Relaxed structures from a DFT study of these cases:
- a regular Si-Si bond with added H near the interface of SiO2 on Si(001) (model 3)
- a regular Si-Si bond near the interface of SiO2 on Si(001) (model 3)

They can include metastable forms and reference structures, such as a clean host or a free molecule. Learned potentials proposed many of the starting structures, and made any amorphous part.

A periodic cell (H7O69Si133, charge +1), relaxed in r2SCAN:
209
Lattice="10.8886 0 0 0 10.8886 0 0.5359 0.1607 30.0152" pbc="T T T"
O 2.812 8.224 0.134
O 8.313 2.739 0.233
Si 4.376 4.117 0.616
Si 1.662 7.132 0.591
Si 3.932 9.345 0.604
Si 1.274 1.295 0.675
Si 7.44 7.401 0.748
Si 9.134 9.107 0.723
Si 7.247 1.592 0.756
Si 9.426 3.801 0.834
Si 2.811 5.437 1.828
Si 2.827 0.067 1.94
Si 0.085 8.231 1.949
Si 5.571 8.238 1.921
Si 5.659 2.787 2.032
Si 8.308 5.547 1.95
Si 8.3 10.868 2.065
Si 0.046 2.635 2.15
Si 4.211 6.793 3.233
Si 4.216 1.411 3.306
Si 1.478 4.116 3.295
Si 1.447 9.602 3.314
Si 6.963 4.192 3.368
Si 9.704 6.818 3.353
Si 6.835 9.598 3.38
Si 9.624 1.29 3.489
Si 2.841 8.187 4.6
Si 5.523 0.072 4.736
Si 2.847 2.772 4.663
Si 8.281 2.769 4.719
Si 0.151 5.462 4.708
Si 5.545 5.503 4.691
Si 8.271 8.201 4.658
Si 0.137 10.877 4.787
Si 4.198 4.132 6.043
Si 1.507 6.852 6.029
Si 6.917 6.858 6.042
Si 4.16 9.551 6.025
Si 1.491 1.412 6.055
Si 6.905 1.43 6.074
Si 9.664 4.109 6.061
Si 9.619 9.53 6.077
Si 8.275 0.049 7.412
Si 5.553 2.788 7.419
Si 11.014 2.753 7.424
Si 2.85 5.497 7.407
Si 8.281 5.479 7.386
Si 5.547 8.222 7.391
Si 11.008 8.182 7.4
Si 2.825 10.922 7.4
Si 4.181 1.415 8.738
Si 9.647 6.824 8.747
Si 9.638 1.402 8.787
Si 1.489 4.123 8.758
Si 6.928 4.14 8.774
Si 4.207 6.864 8.776
Si 1.455 9.569 8.76
Si 6.893 9.591 8.758
Si 5.527 0.081 10.103
Si 2.851 2.769 10.12
Si 8.279 2.776 10.146
Si 5.575 5.505 10.131
Si 11.005 5.464 10.101
Si 2.83 8.232 10.124
Si 8.27 8.2 10.066
Si 11.002 10.926 10.139
Si 1.477 6.824 11.445
Si 9.6 9.542 11.44
Si 1.501 1.405 11.478
Si 6.848 1.442 11.483
Si 4.218 4.137 11.482
Si 9.671 4.126 11.498
Si 6.945 6.869 11.479
Si 4.165 9.643 11.479
Si 11.048 2.756 12.831
Si 2.849 5.484 12.822
Si 8.312 5.505 12.846
Si 10.956 8.146 12.762
Si 5.563 8.275 12.769
Si 8.201 10.907 12.751
Si 2.833 0.094 12.915
Si 5.534 2.812 12.916
Si 9.577 1.364 14.029
Si 4.187 6.965 14.101
Si 1.393 9.503 14.085
Si 1.538 4.11 14.21
Si 6.966 4.184 14.234
Si 9.678 6.827 14.239
Si 6.828 9.629 14.203
Si 4.175 1.489 14.346
Si 10.866 10.826 15.366
Si 8.368 2.742 15.479
Si 5.681 5.748 15.476
Si 2.773 8.241 15.471
Si 8.349 8.321 15.503
Si 11.08 5.452 15.572
Si 5.561 0.125 15.661
Si 3.029 3.043 15.751
O 1.039 0.986 16.048
Si 6.651 7.427 16.709
Si 10.072 3.715 16.77
Si 3.932 9.747 16.812
Si 7.26 1.267 16.914
Si 4.197 4.704 16.867
Si 1.765 6.639 16.862
Si 9.395 9.858 16.915
Si 0.798 2.072 17.231
O 2.312 2.677 17.239
O 8.319 0.107 17.42
O 3.001 5.701 17.399
H 3.013 10.654 17.556
O 5.03 4.147 18.147
H 9.602 4.099 18.113
O 6.804 2.176 18.194
O 1.049 7.304 18.161
O 9.935 9.05 18.232
Si 5.308 8.632 18.284
O 11.197 1.227 18.523
Si 6.319 3.548 18.912
O 7.509 4.669 18.979
O 9.576 6.506 19.011
Si 10.619 7.762 18.963
H 7.21 7.121 19.113
O 6.016 9.854 19.124
O 4.758 7.563 19.389
Si 8.122 6.055 19.584
Si 10.96 1.288 20.125
O 5.856 3.176 20.398
O 11.087 8.219 20.436
O 9.377 1.249 20.504
O 0.725 2.672 20.597
Si 5.719 10.413 20.635
O 4.712 0.785 20.667
O 0.746 10.844 20.772
O 3.295 2.937 21.025
Si 4.685 7.643 21.023
Si 4.757 2.315 21.219
O 8.199 6.011 21.193
O 7.097 10.931 21.252
O 1.696 5.002 21.361
O 3.177 7.266 21.448
O 5.065 9.166 21.447
Si 10.973 9.505 21.418
Si 1.825 3.38 21.541
Si 8.628 0.318 21.612
O 5.723 6.608 21.694
O 9.392 9.781 21.652
Si 2.43 6.103 22.29
Si 7.071 6.015 22.367
O 5.251 2.384 22.758
O 0.793 9.194 22.825
O 6.887 4.495 22.864
O 8.703 1.037 23.045
O 1.497 2.869 23.032
O 3.573 5.288 23.103
O 1.419 6.73 23.372
O 7.522 6.966 23.589
Si 6.117 3.36 23.723
H 1.845 3.322 23.809
Si 0.647 8.029 23.942
O 9.991 7.643 24.142
Si 8.099 1.163 24.534
O 7.131 2.456 24.586
Si 3.874 5.087 24.671
O 5.151 4.118 24.767
Si 8.595 7.187 24.787
O 7.275 10.696 24.898
O 2.575 4.314 25.265
O 4.13 6.522 25.348
O 1.262 8.526 25.336
O 9.342 1.413 25.533
O 8.767 5.763 25.548
O 5.523 8.773 25.728
H 2.765 10.528 25.738
O 8.077 8.342 25.806
Si 6.956 9.51 25.961
O 0.745 2.688 26.18
Si 4.587 7.639 26.43
Si 2.123 9.39 26.405
Si 2.013 3.589 26.6
Si 10.154 2.214 26.671
O 9.346 3.576 27.041
Si 8.993 5.162 27.034
O 3.27 8.388 27.004
O 3.174 2.66 27.221
O 5.352 4.172 27.435
O 6.951 10.202 27.429
O 1.663 4.76 27.645
O 5.42 6.848 27.581
O 1.135 9.954 27.561
O 5.382 1.463 27.724
O 10.216 6.016 27.694
O 10.362 1.165 27.892
O 7.64 5.387 27.877
Si 4.587 2.846 27.978
Si 6.055 5.461 28.136
Si 6.155 0.251 28.479
Si 0.602 5.537 28.574
Si 11.036 10.739 28.573
O 9.921 9.71 29.155
O 1.388 6.76 29.275
H 7.687 7.339 29.329
O 5.094 10.21 29.278
O 7.212 0.948 29.474
H 2.301 2.365 29.649
O 4.371 3.141 29.563
O 10.924 4.48 29.644
O 5.779 5.362 29.736
O 0.941 0.304 29.906

A periodic cell (H7O69Si133, charge +2, net moment 1 μB), relaxed in r2SCAN:
209
Lattice="10.8886 0 0 0 10.8886 0 0.5359 0.1607 30.0152" pbc="T T T"
O 8.311 2.685 0.247
O 2.794 8.178 0.152
Si 4.38 4.087 0.607
Si 1.637 7.084 0.579
Si 3.917 9.299 0.608
Si 1.267 1.262 0.691
Si 7.234 1.544 0.748
Si 7.428 7.353 0.744
Si 9.114 9.077 0.718
Si 9.426 3.761 0.811
Si 2.804 5.395 1.845
Si 5.563 8.189 1.935
Si 2.814 0.02 1.962
Si 5.655 2.751 2.048
Si 8.303 5.502 1.961
Si 0.067 8.192 1.96
Si 8.285 10.822 2.091
Si 0.044 2.607 2.163
Si 4.203 6.748 3.246
Si 4.212 1.366 3.317
Si 1.476 4.074 3.314
Si 1.44 9.55 3.325
Si 6.964 4.144 3.38
Si 9.697 6.773 3.366
Si 6.825 9.546 3.399
Si 9.618 1.257 3.491
Si 2.835 8.137 4.636
Si 2.841 2.721 4.693
Si 0.147 5.418 4.736
Si 5.542 5.455 4.718
Si 8.264 8.148 4.693
Si 8.276 2.722 4.756
Si 0.128 10.829 4.808
Si 5.516 10.912 4.763
Si 1.486 1.355 6.081
Si 6.902 1.373 6.101
Si 4.196 4.079 6.066
Si 9.665 4.059 6.092
Si 1.504 6.798 6.06
Si 6.912 6.804 6.077
Si 4.159 9.5 6.056
Si 9.617 9.481 6.101
Si 2.848 5.44 7.449
Si 8.281 5.423 7.431
Si 11.008 8.131 7.438
Si 5.54 8.166 7.439
Si 2.822 10.865 7.443
Si 5.55 2.732 7.456
Si 11.01 2.695 7.466
Si 8.27 10.881 7.453
Si 9.635 1.34 8.829
Si 4.183 1.357 8.777
Si 1.491 4.061 8.799
Si 6.928 4.075 8.813
Si 4.203 6.799 8.823
Si 9.649 6.772 8.786
Si 1.46 9.504 8.804
Si 6.894 9.53 8.802
Si 11.008 5.409 10.146
Si 8.267 8.133 10.12
Si 2.857 2.71 10.17
Si 8.271 2.709 10.198
Si 5.578 5.436 10.182
Si 2.826 8.161 10.186
Si 5.529 10.912 10.151
Si 10.999 10.855 10.183
Si 1.502 1.335 11.513
Si 6.851 1.375 11.547
Si 4.227 4.068 11.541
Si 9.661 4.078 11.535
Si 1.48 6.742 11.517
Si 6.946 6.796 11.536
Si 9.602 9.472 11.493
Si 4.185 9.567 11.524
Si 11.054 2.71 12.848
Si 10.934 8.055 12.829
Si 5.57 8.201 12.832
Si 8.192 10.82 12.811
Si 2.885 5.425 12.901
Si 8.303 5.429 12.922
Si 2.842 10.906 12.942
Si 5.541 2.752 12.995
Si 9.565 1.338 14.03
Si 1.424 9.402 14.1
Si 1.555 4.022 14.248
Si 4.252 6.872 14.207
Si 6.948 4.141 14.348
Si 9.658 6.743 14.34
Si 6.88 9.505 14.281
Si 4.181 1.386 14.387
Si 10.865 10.76 15.283
Si 8.36 2.665 15.543
Si 2.79 8.158 15.53
Si 11.087 5.343 15.617
Si 5.719 5.723 15.651
Si 8.22 8.096 15.671
Si 5.555 10.883 15.689
Si 3.02 2.924 15.793
O 1.016 0.828 16.108
Si 9.335 9.781 16.74
Si 10.091 3.607 16.827
Si 7.232 1.146 16.927
Si 4.196 4.584 16.891
Si 1.786 6.524 16.89
Si 3.958 9.632 16.898
Si 0.785 1.938 17.264
O 2.301 2.532 17.278
Si 6.82 7.109 17.271
O 2.996 5.573 17.448
O 8.329 10.881 17.412
H 3.039 10.573 17.599
O 6.765 1.983 18.243
O 5.01 3.981 18.162
H 9.698 4.002 18.194
O 1.074 7.185 18.22
O 10.181 9.155 18.224
Si 5.319 8.548 18.402
O 11.155 1.06 18.553
H 10.73 9.904 18.552
Si 6.312 3.391 18.906
O 7.55 4.457 18.905
O 9.469 6.571 18.881
Si 10.658 7.631 19.008
Si 7.909 6.037 19.134
O 5.965 9.815 19.244
O 4.715 7.52 19.534
Si 10.91 1.222 20.16
O 5.863 3.107 20.411
O 9.328 1.163 20.528
O 11.03 8.149 20.469
O 0.698 2.602 20.587
O 7.715 6.314 20.729
Si 5.636 10.393 20.735
O 4.655 0.784 20.767
O 0.688 10.746 20.763
O 3.267 2.97 21.001
Si 4.533 7.659 21.148
Si 4.719 2.333 21.249
O 1.579 4.965 21.376
O 7.033 10.873 21.365
Si 1.786 3.347 21.533
O 3.006 7.267 21.501
O 4.909 9.189 21.549
Si 10.927 9.436 21.474
Si 8.578 0.248 21.659
O 9.347 9.706 21.682
O 5.493 6.652 21.955
Si 6.987 6.09 22.18
Si 2.314 6.056 22.325
O 6.971 4.532 22.638
O 5.2 2.502 22.785
O 0.797 9.144 22.845
O 1.477 2.797 23.014
O 8.728 0.97 23.079
O 3.458 5.224 23.105
O 1.317 6.657 23.437
O 7.678 6.953 23.36
Si 6.191 3.486 23.617
H 1.915 3.179 23.783
Si 0.646 8.012 23.999
O 9.989 7.71 24.237
Si 8.062 1.192 24.531
O 7.191 2.555 24.477
Si 3.893 5.098 24.649
O 5.322 4.358 24.668
Si 8.553 7.191 24.702
O 7.154 10.78 24.913
O 2.721 4.171 25.29
O 3.999 6.552 25.332
O 1.315 8.535 25.35
O 8.692 5.784 25.509
O 9.287 1.394 25.562
O 7.938 8.342 25.668
O 5.416 8.797 25.708
H 2.783 10.549 25.817
Si 6.858 9.527 25.911
O 0.734 2.658 26.146
Si 4.521 7.636 26.42
Si 2.125 9.403 26.451
Si 2.012 3.537 26.596
Si 10.139 2.212 26.656
O 9.344 3.59 26.995
Si 8.949 5.167 26.985
O 3.244 8.387 27.079
O 3.097 2.588 27.324
O 5.272 4.125 27.414
O 6.909 10.149 27.415
O 5.384 6.807 27.525
O 1.613 4.756 27.572
O 1.099 9.952 27.58
O 5.359 1.421 27.728
O 10.164 6.016 27.679
O 7.588 5.337 27.834
O 10.349 1.185 27.903
Si 4.547 2.791 27.998
Si 6.003 5.419 28.087
Si 6.135 0.205 28.473
Si 0.561 5.511 28.53
Si 11.005 10.749 28.58
O 9.887 9.717 29.164
O 1.362 6.709 29.27
H 7.671 7.276 29.329
O 5.08 10.172 29.294
O 7.199 0.9 29.471
O 4.387 3.081 29.591
O 10.895 4.44 29.603
H 2.314 2.338 29.684
O 5.742 5.333 29.699
O 0.907 0.297 29.925

A periodic cell (H7O69Si133, charge +2, net moment 1 μB), relaxed in r2SCAN:
209
Lattice="10.8886 0 0 0 10.8886 0 0.5359 0.1607 30.0152" pbc="T T T"
O 2.798 8.184 0.15
O 8.312 2.69 0.244
Si 4.385 4.091 0.599
Si 1.643 7.09 0.577
Si 3.924 9.304 0.601
Si 1.272 1.261 0.682
Si 7.238 1.546 0.742
Si 7.432 7.357 0.741
Si 9.119 9.08 0.713
Si 9.428 3.764 0.81
Si 2.808 5.398 1.841
Si 5.566 8.193 1.933
Si 2.82 0.025 1.958
Si 5.657 2.753 2.043
Si 8.305 5.506 1.96
Si 0.071 8.196 1.96
Si 8.289 10.826 2.088
Si 0.046 2.604 2.158
Si 4.204 6.753 3.244
Si 4.214 1.372 3.315
Si 1.476 4.077 3.307
Si 1.441 9.557 3.322
Si 6.963 4.149 3.377
Si 9.697 6.779 3.364
Si 6.827 9.551 3.395
Si 9.618 1.261 3.49
Si 2.836 8.143 4.635
Si 2.841 2.727 4.689
Si 0.147 5.421 4.731
Si 5.541 5.46 4.718
Si 8.264 8.154 4.691
Si 5.517 0.029 4.76
Si 8.275 2.727 4.755
Si 0.127 10.834 4.809
Si 1.485 1.364 6.079
Si 6.899 1.379 6.101
Si 4.193 4.085 6.066
Si 9.664 4.066 6.089
Si 1.501 6.804 6.057
Si 6.912 6.811 6.075
Si 4.159 9.508 6.054
Si 9.613 9.486 6.103
Si 2.843 5.447 7.449
Si 8.28 5.431 7.43
Si 11.003 8.134 7.438
Si 5.539 8.174 7.438
Si 2.821 10.873 7.44
Si 5.546 2.738 7.455
Si 11.009 2.705 7.465
Si 8.264 10.886 7.456
Si 4.178 1.366 8.779
Si 9.631 1.35 8.824
Si 1.486 4.071 8.804
Si 6.924 4.086 8.809
Si 4.199 6.81 8.82
Si 9.647 6.775 8.791
Si 1.454 9.514 8.798
Si 6.887 9.536 8.809
Si 8.265 8.138 10.124
Si 2.852 2.719 10.174
Si 8.269 2.722 10.192
Si 5.572 5.445 10.177
Si 11.004 5.415 10.161
Si 2.819 8.173 10.179
Si 5.516 10.919 10.158
Si 10.993 10.866 10.177
Si 1.489 1.346 11.514
Si 6.849 1.39 11.537
Si 4.222 4.083 11.541
Si 9.652 4.078 11.548
Si 1.48 6.76 11.52
Si 6.937 6.801 11.537
Si 9.604 9.482 11.49
Si 4.158 9.579 11.531
Si 10.936 8.075 12.834
Si 5.552 8.209 12.82
Si 8.187 10.833 12.797
Si 11.045 2.708 12.867
Si 2.883 5.442 12.904
Si 8.293 5.435 12.93
Si 5.54 2.762 12.986
Si 2.804 10.914 12.956
Si 9.566 1.308 14.05
Si 1.541 4.048 14.248
Si 4.254 6.886 14.215
Si 1.392 9.418 14.15
Si 6.868 9.52 14.248
Si 9.646 6.771 14.328
Si 4.154 1.416 14.368
Si 6.937 4.141 14.359
Si 10.843 10.772 15.387
Si 8.401 2.679 15.538
Si 2.797 8.175 15.542
Si 11.079 5.386 15.61
Si 8.229 8.164 15.631
Si 5.519 10.884 15.642
Si 5.732 5.746 15.662
Si 3.027 2.969 15.782
O 1.038 0.881 16.091
Si 10.115 3.641 16.827
Si 7.136 1.226 16.851
Si 4.181 4.636 16.896
Si 1.762 6.57 16.908
Si 3.98 9.634 16.924
Si 9.413 9.678 16.897
Si 0.814 1.984 17.262
O 2.332 2.571 17.272
Si 6.903 7.101 17.257
O 2.974 5.61 17.45
O 8.177 10.816 17.567
H 3.084 10.576 17.65
O 6.672 2.003 18.196
O 4.973 4.033 18.182
H 9.694 4.002 18.191
O 1.04 7.249 18.198
O 9.92 8.985 18.282
H 7.657 10.417 18.317
Si 5.393 8.522 18.375
O 11.161 1.148 18.537
Si 6.273 3.42 18.901
O 7.541 4.437 18.879
O 9.546 6.417 18.953
Si 10.593 7.661 18.992
Si 7.972 5.997 19.143
O 6.12 9.793 19.216
O 4.777 7.517 19.514
Si 10.927 1.198 20.14
O 5.854 3.116 20.406
O 9.335 1.136 20.499
O 11.022 8.104 20.477
O 0.685 2.577 20.63
O 4.709 0.771 20.695
O 7.702 6.282 20.723
Si 5.693 10.386 20.712
O 0.713 10.741 20.756
O 3.263 2.912 21.013
Si 4.557 7.649 21.126
Si 4.727 2.307 21.237
O 1.608 4.939 21.365
Si 10.951 9.415 21.433
O 7.068 10.87 21.367
Si 1.786 3.321 21.549
O 3.031 7.249 21.46
O 4.933 9.189 21.49
Si 8.62 0.239 21.663
O 9.373 9.698 21.693
O 5.508 6.665 21.965
Si 6.994 6.076 22.182
Si 2.334 6.047 22.298
O 6.957 4.52 22.64
O 5.225 2.454 22.77
O 0.818 9.138 22.818
O 1.492 2.804 23.045
O 8.756 0.981 23.074
O 3.483 5.225 23.089
O 1.346 6.655 23.414
O 7.698 6.935 23.356
Si 6.191 3.459 23.612
H 1.925 3.212 23.802
Si 0.667 8.01 23.969
O 10.014 7.694 24.23
Si 8.083 1.189 24.525
O 7.201 2.544 24.476
Si 3.901 5.094 24.636
O 5.308 4.314 24.664
Si 8.577 7.183 24.694
O 7.181 10.771 24.901
O 2.711 4.195 25.285
O 4.033 6.546 25.319
O 1.336 8.532 25.325
O 8.706 5.777 25.507
O 9.3 1.393 25.565
O 7.96 8.336 25.659
O 5.437 8.795 25.7
H 2.794 10.551 25.814
Si 6.881 9.522 25.902
O 0.744 2.665 26.148
Si 4.539 7.635 26.408
Si 2.136 9.396 26.433
Si 2.022 3.545 26.592
Si 10.151 2.213 26.657
O 9.352 3.587 27.002
Si 8.961 5.165 26.983
O 3.257 8.382 27.062
O 3.116 2.596 27.305
O 5.293 4.128 27.411
O 6.923 10.15 27.406
O 5.398 6.811 27.522
O 1.628 4.754 27.584
O 1.104 9.937 27.565
O 5.37 1.423 27.724
O 10.177 6.015 27.674
O 7.604 5.343 27.838
O 10.367 1.183 27.902
Si 4.561 2.795 27.988
Si 6.018 5.424 28.084
Si 6.147 0.203 28.463
Si 0.571 5.513 28.531
Si 11.02 10.741 28.569
O 9.897 9.717 29.161
O 1.367 6.715 29.269
H 7.674 7.28 29.327
O 5.091 10.171 29.287
O 7.208 0.898 29.467
O 4.392 3.087 29.582
O 10.9 4.448 29.607
H 2.315 2.343 29.678
O 5.75 5.338 29.695
O 0.93 0.284 29.913

A periodic cell (H7O69Si133, charge +2, net moment 1 μB), relaxed in r2SCAN:
209
Lattice="10.8886 0 0 0 10.8886 0 0.5359 0.1607 30.0152" pbc="T T T"
O 2.809 8.209 0.129
O 8.32 2.723 0.224
Si 4.395 4.109 0.624
Si 1.65 7.12 0.57
Si 3.931 9.33 0.593
Si 1.285 1.305 0.696
Si 7.254 1.578 0.748
Si 7.448 7.392 0.738
Si 9.138 9.106 0.72
Si 9.431 3.797 0.801
Si 2.81 5.426 1.814
Si 2.837 0.054 1.937
Si 8.321 5.537 1.939
Si 0.091 8.223 1.942
Si 5.576 8.226 1.91
Si 5.682 2.782 2.038
Si 0.048 2.648 2.147
Si 8.306 10.859 2.067
Si 4.218 6.778 3.222
Si 4.231 1.4 3.299
Si 1.487 4.111 3.293
Si 9.715 6.807 3.345
Si 1.46 9.588 3.309
Si 6.986 4.183 3.369
Si 6.842 9.584 3.373
Si 9.635 1.288 3.48
Si 2.855 8.172 4.595
Si 5.535 0.058 4.732
Si 2.859 2.758 4.652
Si 8.297 2.757 4.722
Si 0.163 5.454 4.706
Si 5.556 5.49 4.682
Si 8.282 8.189 4.651
Si 0.15 10.87 4.774
Si 1.507 1.396 6.047
Si 4.209 4.114 6.033
Si 1.522 6.838 6.026
Si 6.931 6.844 6.036
Si 4.178 9.533 6.022
Si 6.919 1.413 6.07
Si 9.681 4.096 6.062
Si 9.636 9.521 6.065
Si 0.144 2.735 7.418
Si 5.563 2.77 7.408
Si 2.865 5.479 7.401
Si 8.296 5.468 7.382
Si 0.135 8.172 7.39
Si 5.566 8.204 7.392
Si 2.839 10.901 7.392
Si 8.293 10.922 7.405
Si 4.198 1.39 8.727
Si 9.661 6.821 8.741
Si 9.658 1.384 8.781
Si 1.5 4.107 8.756
Si 6.938 4.125 8.76
Si 4.227 6.836 8.772
Si 1.482 9.539 8.758
Si 6.924 9.566 8.756
Si 5.551 0.057 10.083
Si 2.87 2.75 10.104
Si 8.293 2.77 10.124
Si 5.596 5.482 10.134
Si 11.021 5.465 10.093
Si 2.856 8.196 10.128
Si 8.285 8.171 10.087
Si 11.012 10.884 10.125
Si 1.514 1.369 11.44
Si 6.881 1.421 11.449
Si 4.234 4.108 11.477
Si 9.647 4.161 11.476
Si 1.502 6.789 11.464
Si 6.956 6.838 11.507
Si 9.634 9.506 11.461
Si 4.235 9.58 11.463
Si 11.051 2.773 12.728
Si 8.205 10.881 12.733
Si 2.911 5.471 12.845
Si 10.99 8.105 12.807
Si 5.598 8.235 12.826
Si 2.893 10.945 12.832
Si 5.595 2.81 12.887
Si 8.31 5.501 12.915
Si 9.55 1.459 13.935
Si 1.506 4.079 14.144
Si 1.54 9.457 14.061
Si 4.267 1.399 14.237
Si 4.261 6.892 14.193
Si 6.934 9.569 14.241
Si 6.922 4.19 14.31
Si 9.681 6.82 14.336
Si 10.619 10.569 14.901
Si 8.269 2.654 15.495
Si 2.953 2.847 15.531
Si 2.774 8.133 15.535
Si 11.058 5.333 15.595
Si 5.553 10.896 15.639
Si 5.653 5.693 15.675
Si 8.342 8.291 15.673
O 1.944 1.641 16.597
Si 10.011 3.554 16.749
O 10.687 10.915 16.659
H 2.506 0.884 16.924
Si 7.163 1.156 16.94
Si 4.055 4.504 16.901
Si 1.698 6.527 16.91
Si 4.009 9.586 16.859
Si 0.323 1.585 17.212
Si 6.885 7.137 17.243
Si 9.33 9.82 17.167
O 2.861 5.495 17.441
H 3.078 10.545 17.58
O 8.251 10.956 17.551
O 6.653 2.017 18.212
H 9.717 3.844 18.171
O 4.857 3.918 18.176
O 0.999 7.242 18.19
Si 5.356 8.527 18.416
O 9.933 9.023 18.424
O 0.42 1.261 18.749
O 7.446 4.471 18.837
Si 6.212 3.41 18.908
O 9.516 6.406 18.925
Si 10.576 7.635 19.045
Si 7.928 6.016 19.135
O 5.963 9.805 19.254
O 4.703 7.498 19.511
Si 10.921 1.164 20.328
O 5.797 3.14 20.418
O 9.314 1.047 20.531
O 11.031 8.021 20.536
O 7.698 6.289 20.718
O 4.69 0.778 20.771
Si 5.63 10.36 20.762
O 0.704 10.667 20.834
O 0.606 2.515 20.937
O 3.219 2.887 21.047
Si 4.505 7.625 21.137
Si 4.702 2.318 21.288
O 7.031 10.773 21.418
O 1.568 4.886 21.513
O 2.992 7.19 21.481
O 4.845 9.165 21.525
Si 10.935 9.334 21.501
Si 8.583 0.147 21.692
Si 1.791 3.278 21.726
O 9.352 9.61 21.726
O 5.496 6.651 21.937
Si 6.986 6.084 22.182
Si 2.339 6.012 22.388
O 6.972 4.525 22.625
O 5.219 2.491 22.805
O 0.813 9.077 22.878
O 8.763 0.918 23.079
O 3.53 5.21 23.132
O 1.653 2.754 23.233
O 7.67 6.95 23.358
O 1.398 6.63 23.532
Si 6.224 3.477 23.628
H 2.092 3.206 23.965
Si 0.661 7.968 24.051
O 10.006 7.621 24.232
Si 8.114 1.184 24.534
O 7.25 2.549 24.45
O 5.376 4.343 24.695
Si 3.956 5.103 24.685
Si 8.551 7.171 24.707
O 7.191 10.789 24.926
O 2.777 4.196 25.334
O 4.07 6.567 25.336
O 1.274 8.522 25.414
O 9.348 1.405 25.545
O 8.646 5.765 25.515
O 7.971 8.352 25.656
O 5.451 8.82 25.721
H 2.789 10.523 25.775
Si 6.897 9.539 25.927
O 0.764 2.703 26.177
Si 4.562 7.656 26.436
Si 2.139 9.404 26.464
Si 2.049 3.564 26.638
Si 10.17 2.229 26.663
O 9.342 3.587 26.991
Si 8.956 5.164 26.991
O 3.269 8.391 27.075
O 3.128 2.6 27.348
O 5.29 4.155 27.427
O 6.952 10.166 27.425
O 5.428 6.833 27.539
O 1.663 4.794 27.6
O 10.193 6.019 27.633
O 1.153 9.991 27.605
O 5.401 1.447 27.713
O 10.373 1.198 27.901
O 7.617 5.343 27.871
Si 4.584 2.808 28.012
Si 6.03 5.44 28.112
Si 6.165 0.228 28.473
Si 0.577 5.546 28.527
Si 11.034 10.772 28.594
O 9.918 9.733 29.16
O 1.354 6.76 29.262
H 7.698 7.317 29.321
O 5.094 10.197 29.272
O 7.218 0.922 29.475
O 4.43 3.088 29.604
O 10.9 4.475 29.588
H 2.324 2.377 29.681
O 5.756 5.36 29.715
O 0.918 0.334 29.94
